Relaxed structures: Fm-3m MgSe(100) on I-42d CuInS2(110)

6 cells of MgSe(100) on 2 of CuInS2(110), with [011] along [1-10]; the film is strained by +0.9% and −4.0% in the plane and +1.1% along its normal. The learned potential PET-MAD placed the film on the substrate, for up to three pairs of terminations. DFT then relaxed up to 6 Å on each side of the interface, with the rest of the substrate held and the rest of the film rigid, and the same atoms of each slab alone.

The interface (24 Cu, 24 In, 42 Mg, 48 S and 42 Se atoms), relaxed in r2SCAN+rVV10:
180
Lattice="4.4591 6.3681 0 -9.0945 6.3681 0 0 0 53.76" pbc="T T F"
S 1.046 3.769 6.518
S -1.272 10.137 6.518
S -1.075 0.843 6.642
S -3.393 7.211 6.642
In -5.427 5.997 7.25
In 1.35 5.997 7.25
Cu -0.854 2.984 7.318
Cu -3.172 9.352 7.318
Cu -4.719 3.312 8.5
Cu 2.058 3.312 8.5
S -2.435 3.916 8.587
S -4.753 10.284 8.587
In -9.027 6.399 8.667
In -2.251 6.399 8.667
S -6.765 7.344 8.807
S 0.012 7.344 8.807
S -5.639 4.064 10.492
S 1.138 4.064 10.492
In -1.183 3.179 10.602
Cu -5.688 6.367 10.602
Cu 1.089 6.367 10.602
In -3.501 9.547 10.602
S -3.504 7.072 10.727
S 3.273 7.072 10.727
S -6.908 7.072 12.438
S -0.131 7.072 12.438
Cu 0 0 12.551
In -4.547 3.184 12.551
In 2.229 3.184 12.551
Cu -2.318 6.368 12.551
S -2.231 4.072 12.664
S -4.549 10.441 12.664
S -1.072 0.888 14.382
S -3.39 7.256 14.382
Cu -1.159 3.184 14.495
In -5.706 6.368 14.495
In 1.071 6.368 14.495
Cu -3.477 9.552 14.495
S 1.028 3.888 14.607
S -1.29 10.256 14.607
S -2.36 3.888 16.325
S -4.678 10.256 16.325
In 0 0 16.438
Cu -4.547 3.184 16.438
Cu 2.23 3.184 16.438
In -2.318 6.368 16.438
S -6.778 7.256 16.551
S -0.001 7.257 16.551
S -5.619 4.072 18.269
S 1.157 4.073 18.269
In -1.159 3.184 18.382
Cu -5.706 6.368 18.382
Cu 1.071 6.368 18.382
In -3.477 9.552 18.382
S -3.519 7.072 18.495
S 3.257 7.072 18.495
S -6.908 7.072 20.212
S -0.131 7.072 20.212
Cu 0 0 20.325
In -4.547 3.184 20.325
In 2.23 3.184 20.325
Cu -2.318 6.368 20.325
S -2.231 4.072 20.438
S -4.549 10.441 20.438
S -1.072 0.888 22.156
S -3.39 7.256 22.156
Cu -1.159 3.184 22.269
In -5.706 6.368 22.269
In 1.071 6.368 22.269
Cu -3.477 9.552 22.269
S 1.028 3.888 22.382
S -1.29 10.256 22.382
S -2.466 3.961 24.015
Cu -6.769 9.463 24.124
S -4.606 10.203 24.137
In -4.579 12.682 24.176
Cu -4.645 3.272 24.316
In -2.384 6.43 24.275
S -0.08 7.34 24.256
S -6.722 7.193 24.374
S 1.148 4.12 25.797
In -1.092 3.144 25.876
Cu 1.053 6.382 25.959
S 3.2 7.087 26.113
S -5.618 4.099 26.235
In -3.49 9.576 26.294
Cu -5.755 6.402 26.373
S -3.55 7.088 26.411
Cu -1.994 6.212 27.742
In 2.047 3.244 27.9
Cu -0.129 0.177 27.991
S -2.049 3.964 27.998
S 0.124 6.851 27.965
In 0.179 9.261 27.955
S -7.076 7.204 28.052
S -4.815 10.642 28.085
Se 1.191 3.907 30.342
Mg 0.742 6.572 30.426
Se 3.395 7.106 30.386
Mg -1.46 3.402 30.5
Mg -7.456 7.481 30.56
Se -4.179 2.93 30.664
Se -1.921 6.071 30.739
Mg -5.156 10.811 30.672
Se -4.865 8.158 30.786
Se -2.573 11.268 30.797
Mg -4.497 5.595 30.967
Mg -2.331 8.656 30.982
Se -1.442 3.366 33.328
Se 0.795 6.557 33.32
Mg 3.406 7.099 33.32
Mg -1.844 6.029 33.423
Se -7.548 7.653 33.395
Mg -4.908 8.166 33.437
Se -5.324 10.833 33.416
Mg -2.663 11.353 33.45
Mg 1.174 3.911 33.515
Mg 0.384 9.207 33.524
Se -4.476 5.486 33.568
Se -2.238 8.685 33.574
Mg -1.454 3.382 36.21
Se 1.176 3.913 36.21
Mg -4.486 5.505 36.21
Se -1.855 6.035 36.21
Mg 0.775 6.566 36.21
Se 3.406 7.097 36.21
Mg -7.517 7.627 36.21
Se -4.887 8.158 36.21
Mg -2.256 8.689 36.21
Se 0.374 9.219 36.21
Mg -5.288 10.811 36.21
Se -2.657 11.342 36.21
Se -1.454 3.382 38.964
Mg 1.176 3.913 38.964
Se -4.486 5.505 38.964
Mg -1.855 6.035 38.964
Se 0.775 6.566 38.964
Mg 3.406 7.097 38.964
Se -7.517 7.627 38.964
Mg -4.887 8.158 38.964
Se -2.256 8.689 38.964
Mg 0.374 9.219 38.964
Se -5.288 10.811 38.964
Mg -2.657 11.342 38.964
Mg -1.454 3.382 41.719
Se 1.176 3.913 41.719
Mg -4.486 5.505 41.719
Se -1.855 6.035 41.719
Mg 0.775 6.566 41.719
Se 3.406 7.097 41.719
Mg -7.517 7.627 41.719
Se -4.887 8.158 41.719
Mg -2.256 8.689 41.719
Se 0.374 9.219 41.719
Mg -5.288 10.811 41.719
Se -2.657 11.342 41.719
Se -1.454 3.381 44.431
Se -4.486 5.504 44.431
Se 0.775 6.565 44.431
Se -7.517 7.627 44.431
Se -2.256 8.688 44.431
Se -5.288 10.81 44.431
Mg 1.178 3.915 44.545
Mg -1.854 6.038 44.545
Mg 3.407 7.099 44.545
Mg -4.885 8.16 44.545
Mg 0.376 9.222 44.545
Mg -2.656 11.344 44.545
Mg -1.455 3.388 47.077
Mg -4.487 5.511 47.077
Mg 0.774 6.572 47.077
Mg -7.518 7.634 47.077
Mg -2.257 8.695 47.077
Mg -5.289 10.818 47.077
Se 1.175 3.915 47.302
Se -1.856 6.038 47.302
Se 3.405 7.099 47.302
Se -4.888 8.161 47.302
Se 0.373 9.222 47.302
Se -2.658 11.345 47.302

The strained slab of Fm-3m MgSe(100) alone (42 Mg and 42 Se atoms), relaxed in r2SCAN+rVV10:
84
Lattice="4.4591 6.3681 0 -9.0945 6.3681 0 0 0 30.24" pbc="T T F"
Se 1.166 3.912 6.761
Se -1.867 6.035 6.761
Se 3.395 7.097 6.761
Se -4.897 8.157 6.761
Se 0.363 9.219 6.761
Se -2.668 11.341 6.761
Mg -1.465 3.382 7.008
Mg -4.497 5.505 7.008
Mg 0.764 6.566 7.008
Mg -7.528 7.627 7.008
Mg -2.267 8.689 7.008
Mg -5.299 10.811 7.008
Mg 1.164 3.913 9.54
Mg -1.867 6.036 9.54
Mg 3.394 7.097 9.54
Mg -4.899 8.159 9.54
Mg 0.362 9.22 9.54
Mg -2.669 11.343 9.54
Se -1.466 3.382 9.64
Se -4.498 5.505 9.64
Se 0.763 6.566 9.64
Se -7.53 7.628 9.64
Se -2.268 8.689 9.64
Se -5.3 10.812 9.64
Mg -1.469 3.386 12.365
Se 1.161 3.917 12.365
Mg -4.501 5.509 12.365
Se -1.87 6.04 12.365
Mg 0.76 6.571 12.365
Se 3.391 7.101 12.365
Mg -7.532 7.632 12.365
Se -4.902 8.162 12.365
Mg -2.271 8.693 12.365
Se 0.359 9.224 12.365
Mg -5.303 10.816 12.365
Se -2.672 11.347 12.365
Se -1.469 3.386 15.12
Mg 1.161 3.917 15.12
Se -4.501 5.509 15.12
Mg -1.87 6.04 15.12
Se 0.76 6.571 15.12
Mg 3.391 7.101 15.12
Se -7.532 7.632 15.12
Mg -4.902 8.162 15.12
Se -2.271 8.693 15.12
Mg 0.359 9.224 15.12
Se -5.303 10.816 15.12
Mg -2.672 11.347 15.12
Mg -1.469 3.386 17.874
Se 1.161 3.917 17.874
Mg -4.501 5.509 17.874
Se -1.87 6.04 17.874
Mg 0.76 6.571 17.874
Se 3.391 7.101 17.874
Mg -7.532 7.632 17.874
Se -4.902 8.162 17.874
Mg -2.271 8.693 17.874
Se 0.359 9.224 17.874
Mg -5.303 10.816 17.874
Se -2.672 11.347 17.874
Se -1.469 3.386 20.587
Se -4.501 5.508 20.587
Se 0.76 6.57 20.587
Se -7.532 7.631 20.587
Se -2.271 8.692 20.587
Se -5.302 10.815 20.587
Mg 1.163 3.92 20.7
Mg -1.869 6.042 20.7
Mg 3.392 7.104 20.7
Mg -4.9 8.165 20.7
Mg 0.361 9.226 20.7
Mg -2.67 11.349 20.7
Mg -1.47 3.393 23.232
Mg -4.502 5.516 23.232
Mg 0.759 6.577 23.232
Mg -7.533 7.638 23.232
Mg -2.272 8.7 23.232
Mg -5.303 10.822 23.232
Se 1.161 3.92 23.457
Se -1.871 6.042 23.457
Se 3.39 7.104 23.457
Se -4.903 8.165 23.457
Se 0.359 9.227 23.457
Se -2.673 11.349 23.457
